Relaxed structures: I41/amd HfSiO4(100) on Cmme Pb2OClF(001)

2 cells of HfSiO4(100) on 2 of Pb2OClF(001), with [001] along [100]; the film is strained by −4.0% and −4.9% in the plane and +2.4% along its normal. The learned potential PET-MAD placed the film on the substrate, for up to three pairs of terminations. DFT then relaxed up to 6 Å on each side of the interface, with the rest of the substrate held and the rest of the film rigid, and the same atoms of each slab alone.

The interface (16 Cl, 16 F, 24 Hf, 112 O, 32 Pb and 24 Si atoms), relaxed in r2SCAN+rVV10:
224
Lattice="5.7265 0 0 0 12.4674 0 0 0 56" pbc="T T F"
F 4.326 6.215 6.609
F 1.463 12.449 6.609
Pb 2.742 1.283 8.004
Pb 2.991 4.951 8.004
Pb 5.606 7.517 8.004
Pb 0.128 11.185 8.004
Cl 0.001 3.12 8.132
Cl 2.865 9.353 8.132
O 4.295 0 9.196
O 1.431 6.234 9.196
O 1.432 0.002 9.357
O 4.295 6.236 9.357
Cl 2.869 3.129 10.545
Cl 0.006 9.363 10.545
Pb 5.677 1.301 10.572
Pb 0.049 4.931 10.571
Pb 2.814 7.535 10.572
Pb 2.912 11.165 10.571
F 1.432 0 12.192
F 4.295 0 12.192
F 1.432 6.234 12.192
F 4.295 6.234 12.192
Pb 2.863 1.303 13.787
Cl 0 3.117 13.779
Pb 2.863 4.931 13.787
Pb 0 7.536 13.787
Cl 2.863 9.35 13.779
Pb 0 11.165 13.787
O 1.432 0 15.059
O 4.295 0 15.059
O 1.432 6.234 15.059
O 4.295 6.234 15.059
Pb 0 1.303 16.331
Cl 2.863 3.117 16.338
Pb 0 4.931 16.331
Pb 2.863 7.536 16.331
Cl 0 9.35 16.338
Pb 2.863 11.165 16.331
F 1.432 0 17.926
F 4.295 0 17.926
F 1.432 6.234 17.926
F 4.295 6.234 17.926
Pb 2.863 1.303 19.521
Cl 0 3.117 19.514
Pb 2.863 4.931 19.521
Pb 0 7.536 19.521
Cl 2.863 9.35 19.514
Pb 0 11.165 19.521
O 1.432 0 20.793
O 4.295 0 20.793
O 1.432 6.234 20.793
O 4.295 6.234 20.793
Pb 0 1.303 22.065
Cl 2.863 3.117 22.073
Pb 0 4.931 22.065
Pb 2.863 7.536 22.065
Cl 0 9.35 22.073
Pb 2.863 11.165 22.065
F 1.432 0 23.661
F 4.295 0 23.661
F 1.432 6.234 23.661
F 4.295 6.234 23.661
Pb 2.847 1.292 25.247
Cl 5.685 3.12 25.241
Pb 2.848 4.949 25.249
Pb 0.009 7.54 25.285
Cl 2.928 9.357 25.291
Pb 0.009 11.169 25.29
O 1.42 0.048 26.558
O 4.285 0.005 26.589
O 1.423 6.2 26.556
O 4.286 6.241 26.587
Cl 2.678 3.12 27.612
Pb 5.691 1.349 27.74
Pb 5.692 4.902 27.739
Cl 0.199 9.353 27.681
Pb 2.85 7.503 27.898
Pb 2.851 11.219 27.904
F 0.935 6.42 29.335
F 0.934 12.299 29.338
O 3.424 0.003 30.041
O 3.426 6.272 30.042
O 4.378 3.152 30.088
O 4.263 9.387 30.121
O 2.009 1.999 31.032
O 2.009 4.29 31.049
Si 3.16 3.145 31.119
O 1.983 8.233 31.098
O 1.984 10.524 31.131
Si 3.115 9.377 31.222
Hf 1.583 0.031 31.332
Si 4.397 0.023 31.299
Hf 1.583 6.26 31.331
Si 4.398 6.265 31.299
O 5.502 1.186 31.358
Hf 0.214 3.144 31.439
O 5.503 5.103 31.382
Hf 0.17 9.379 31.408
O 5.479 7.427 31.475
O 5.477 11.331 31.497
O 3.944 3.139 32.548
O 3.385 0.07 32.554
O 3.385 6.236 32.554
O 3.934 9.369 32.607
O 1.197 0.049 33.442
O 1.198 6.254 33.442
O 0.523 9.373 33.441
O 0.526 3.14 33.451
Si 0.185 0.031 34.673
Hf 3.023 0.03 34.675
O 4.834 1.202 34.663
O 2.563 1.976 34.719
Si 1.495 3.146 34.72
Hf 4.358 3.145 34.665
O 2.562 4.317 34.711
O 4.835 5.089 34.655
Si 0.185 6.262 34.673
Hf 3.023 6.263 34.675
O 4.833 7.431 34.658
O 2.559 8.207 34.722
Si 1.49 9.379 34.709
Hf 4.364 9.379 34.684
O 2.558 10.553 34.712
O 4.834 11.327 34.651
O 1.145 0.029 35.937
O 0.491 3.147 35.937
O 1.145 6.262 35.937
O 0.491 9.38 35.937
O 3.355 0.03 36.792
O 4.007 3.145 36.792
O 3.355 6.264 36.792
O 4.007 9.378 36.792
Hf 1.506 0.029 38.044
Si 4.338 0.029 38.044
O 5.42 1.192 38.044
O 1.941 1.985 38.045
Hf 0.13 3.146 38.044
Si 3.025 3.146 38.044
O 1.943 4.309 38.043
O 5.419 5.1 38.044
Hf 1.506 6.263 38.044
Si 4.338 6.263 38.044
O 5.42 7.426 38.044
O 1.941 8.218 38.045
Hf 0.13 9.38 38.044
Si 3.025 9.38 38.044
O 1.943 10.542 38.043
O 5.419 11.334 38.044
O 3.355 0.03 39.295
O 4.008 3.146 39.295
O 3.355 6.263 39.295
O 4.008 9.379 39.295
O 1.144 0.028 40.15
O 0.491 3.147 40.15
O 1.144 6.262 40.15
O 0.491 9.381 40.15
Si 0.161 0.029 41.402
Hf 2.993 0.029 41.402
O 4.806 1.192 41.401
O 2.556 1.983 41.402
Si 1.475 3.146 41.402
Hf 4.37 3.146 41.402
O 2.557 4.309 41.402
O 4.804 5.102 41.403
Si 0.161 6.263 41.402
Hf 2.993 6.263 41.402
O 4.806 7.426 41.401
O 2.556 8.217 41.402
Si 1.475 9.38 41.402
Hf 4.37 9.38 41.402
O 2.557 10.542 41.402
O 4.804 11.335 41.403
O 1.145 0.029 42.653
O 0.491 3.147 42.653
O 1.145 6.262 42.653
O 0.491 9.38 42.653
O 3.355 0.03 43.508
O 4.007 3.145 43.508
O 3.355 6.264 43.508
O 4.007 9.378 43.508
Hf 1.483 0.029 44.778
Si 4.334 0.029 44.751
O 5.403 1.202 44.757
O 1.959 1.974 44.758
Hf 0.153 3.146 44.778
Si 3.028 3.146 44.75
O 1.959 4.318 44.754
O 5.403 5.09 44.755
Hf 1.483 6.263 44.778
Si 4.334 6.262 44.751
O 5.403 7.435 44.757
O 1.959 8.207 44.758
Hf 0.153 9.38 44.778
Si 3.028 9.379 44.75
O 1.959 10.552 44.754
O 5.403 11.324 44.755
O 3.341 0.027 46
O 4.02 3.147 46
O 3.341 6.261 46
O 4.02 9.381 46
O 1.075 0.025 46.876
O 0.562 3.147 46.876
O 1.075 6.259 46.876
O 0.562 9.381 46.876
Hf 2.952 0.028 48.038
Hf 4.41 3.146 48.038
Hf 2.952 6.262 48.038
Hf 4.41 9.379 48.038
Si 0.203 0.027 48.264
O 4.784 1.168 48.257
O 2.58 2.006 48.263
Si 1.432 3.145 48.266
O 2.579 4.285 48.265
O 4.782 5.123 48.268
Si 0.203 6.261 48.264
O 4.784 7.401 48.257
O 2.58 8.239 48.263
Si 1.432 9.378 48.266
O 2.579 10.519 48.265
O 4.782 11.356 48.268
O 1.345 0.031 49.354
O 0.29 3.144 49.355
O 1.345 6.264 49.354
O 0.29 9.378 49.355

The strained slab of I41/amd HfSiO4(100) alone (24 Hf, 96 O and 24 Si atoms), relaxed in r2SCAN+rVV10:
144
Lattice="5.7265 0 0 0 12.4674 0 0 0 33.6" pbc="T T F"
O 3.161 0.033 7.173
O 4.227 3.154 7.173
O 3.161 6.267 7.173
O 4.227 9.387 7.173
Si 4.311 0.035 8.257
O 5.459 1.174 8.26
O 1.928 2.014 8.258
Si 3.076 3.152 8.257
O 1.929 4.291 8.262
O 5.459 5.13 8.262
Si 4.311 6.269 8.257
O 5.459 7.407 8.26
O 1.928 8.247 8.258
Si 3.076 9.386 8.257
O 1.929 10.524 8.262
O 5.459 11.364 8.262
Hf 1.554 0.035 8.483
Hf 0.107 3.152 8.483
Hf 1.554 6.269 8.483
Hf 0.107 9.386 8.483
O 3.442 0.036 9.646
O 3.946 3.151 9.646
O 3.442 6.27 9.646
O 3.946 9.385 9.646
O 1.173 0.036 10.523
O 0.488 3.152 10.523
O 1.173 6.27 10.523
O 0.488 9.385 10.523
Hf 3.032 0.036 11.746
Hf 4.356 3.152 11.746
Hf 3.032 6.269 11.746
Hf 4.356 9.386 11.746
Si 0.178 0.035 11.773
O 4.835 1.209 11.765
O 2.553 1.979 11.765
Si 1.483 3.152 11.772
O 2.553 4.326 11.764
O 4.835 5.096 11.764
Si 0.178 6.269 11.773
O 4.835 7.443 11.765
O 2.553 8.213 11.765
Si 1.483 9.386 11.772
O 2.553 10.56 11.764
O 4.835 11.329 11.764
O 1.157 0.035 13.015
O 0.504 3.153 13.015
O 1.157 6.269 13.015
O 0.504 9.387 13.015
O 3.368 0.037 13.87
O 4.02 3.151 13.87
O 3.368 6.271 13.87
O 4.02 9.385 13.87
Hf 1.519 0.036 15.121
Si 4.351 0.036 15.121
O 5.433 1.198 15.121
O 1.954 1.991 15.122
Hf 0.143 3.152 15.121
Si 3.038 3.152 15.121
O 1.956 4.315 15.12
O 5.432 5.107 15.121
Hf 1.519 6.269 15.121
Si 4.351 6.27 15.121
O 5.433 7.432 15.121
O 1.954 8.225 15.122
Hf 0.143 9.386 15.121
Si 3.038 9.386 15.121
O 1.956 10.549 15.12
O 5.432 11.34 15.121
O 3.367 0.036 16.372
O 4.021 3.152 16.372
O 3.367 6.27 16.372
O 4.021 9.386 16.372
O 1.157 0.034 17.227
O 0.504 3.154 17.228
O 1.157 6.268 17.227
O 0.504 9.387 17.228
Si 0.174 0.036 18.479
Hf 3.006 0.036 18.479
O 4.819 1.198 18.478
O 2.569 1.99 18.479
Si 1.488 3.153 18.479
Hf 4.382 3.153 18.479
O 2.57 4.315 18.479
O 4.817 5.108 18.48
Si 0.174 6.269 18.479
Hf 3.006 6.269 18.479
O 4.819 7.432 18.478
O 2.569 8.223 18.479
Si 1.488 9.386 18.479
Hf 4.382 9.386 18.479
O 2.57 10.549 18.479
O 4.817 11.342 18.48
O 1.157 0.035 19.73
O 0.504 3.153 19.73
O 1.157 6.269 19.73
O 0.504 9.387 19.73
O 3.368 0.037 20.585
O 4.02 3.151 20.585
O 3.368 6.271 20.585
O 4.02 9.385 20.585
Si 4.346 0.035 21.828
O 5.416 1.208 21.834
O 1.972 1.98 21.836
Si 3.041 3.152 21.827
O 1.972 4.325 21.831
O 5.416 5.097 21.832
Si 4.346 6.269 21.828
O 5.416 7.442 21.834
O 1.972 8.214 21.836
Si 3.041 9.386 21.827
O 1.972 10.559 21.831
O 5.416 11.331 21.832
Hf 1.496 0.036 21.855
Hf 0.166 3.153 21.855
Hf 1.496 6.269 21.855
Hf 0.166 9.386 21.855
O 3.354 0.034 23.077
O 4.032 3.154 23.077
O 3.354 6.267 23.077
O 4.032 9.387 23.077
O 1.087 0.031 23.953
O 0.575 3.154 23.953
O 1.087 6.265 23.953
O 0.575 9.388 23.953
Hf 2.965 0.034 25.115
Hf 4.423 3.152 25.115
Hf 2.965 6.268 25.115
Hf 4.423 9.386 25.115
Si 0.216 0.034 25.342
O 4.797 1.174 25.335
O 2.592 2.012 25.34
Si 1.445 3.151 25.343
O 2.591 4.291 25.342
O 4.794 5.129 25.345
Si 0.216 6.267 25.342
O 4.797 7.408 25.335
O 2.592 8.246 25.34
Si 1.445 9.385 25.343
O 2.591 10.525 25.342
O 4.794 11.363 25.345
O 1.358 0.037 26.432
O 0.302 3.151 26.432
O 1.358 6.271 26.432
O 0.302 9.385 26.432
